Relaxed point defects in Zr8N5 (C2/m)

Each is one defect in a periodic cell, named by the atoms that it adds and removes. Nearby atoms may have rearranged, and its site needn't be the most stable one. Unless it was free, the lattice is the bulk crystal's, which may come from another functional.

One N vacancy (N29Zr48), relaxed in r2SCAN:
77
Lattice="-10.6039 0 0.0592 5.302 9.79 -0.0296 0.1999 0 -11.1873" pbc="T T T"
N -2.542 6.518 -11.159
N -7.753 0 -11.127
N -7.844 3.272 -11.13
Zr 1.562 4.947 -10.251
Zr 1.578 8.122 -10.268
Zr -9.004 1.634 -10.153
Zr -3.724 1.668 -10.238
Zr -3.74 4.843 -10.221
Zr -3.702 8.156 -10.183
Zr -1.054 0 -9.392
Zr -1.077 6.528 -9.371
Zr -6.364 0 -9.306
Zr -1.067 3.248 -9.344
Zr -6.379 3.262 -9.342
Zr -6.369 6.542 -9.315
N -5.14 1.641 -8.365
N 0.16 1.631 -8.377
N -5.145 4.878 -8.363
N 0.157 4.912 -8.392
N 0.162 8.149 -8.395
N -5.142 8.159 -8.347
Zr -3.883 0 -7.438
Zr -3.91 3.259 -7.374
Zr 1.396 3.271 -7.441
Zr -3.906 6.519 -7.411
Zr 1.392 6.531 -7.403
Zr -9.22 0 -7.344
Zr 4.052 8.202 -6.566
Zr -1.249 1.588 -6.536
Zr -6.554 1.666 -6.496
Zr -6.552 4.85 -6.498
Zr -1.25 4.94 -6.527
Zr -1.252 8.124 -6.525
N -7.761 0 -5.562
N -2.643 0 -5.567
N 0.1 0 -5.594
N -5.202 3.254 -5.564
N -2.462 3.263 -5.596
N -2.64 6.527 -5.562
N 0.1 6.536 -5.594
N 2.84 6.527 -5.625
N -7.942 3.263 -5.532
Zr 1.449 4.94 -4.66
Zr 1.452 8.124 -4.662
Zr -9.155 1.588 -4.592
Zr -3.85 1.666 -4.632
Zr -3.853 4.85 -4.63
Zr -3.853 8.202 -4.621
Zr -1.184 0 -3.784
Zr -6.494 3.259 -3.754
Zr -1.192 6.531 -3.784
Zr -6.522 0 -3.69
Zr -1.196 3.271 -3.747
Zr -6.498 6.519 -3.717
N -5.264 1.641 -2.763
N 0.04 1.631 -2.81
N -5.259 4.878 -2.766
N 0.043 4.912 -2.795
N 0.038 8.149 -2.793
N -5.262 8.159 -2.781
Zr -4.04 0 -1.822
Zr 1.267 3.248 -1.843
Zr -4.025 3.262 -1.786
Zr -4.035 6.542 -1.814
Zr 1.277 6.528 -1.816
Zr -9.35 0 -1.736
Zr -1.4 1.634 -0.975
Zr 3.902 8.156 -1.005
Zr -6.68 1.668 -0.89
Zr -6.664 4.843 -0.907
Zr -1.362 4.947 -0.937
Zr -1.378 8.122 -0.919
N -2.651 0 -0.001
N -5.302 3.267 0.03
N -2.56 3.272 0.002
N 0 6.523 0
N 2.742 6.518 -0.028
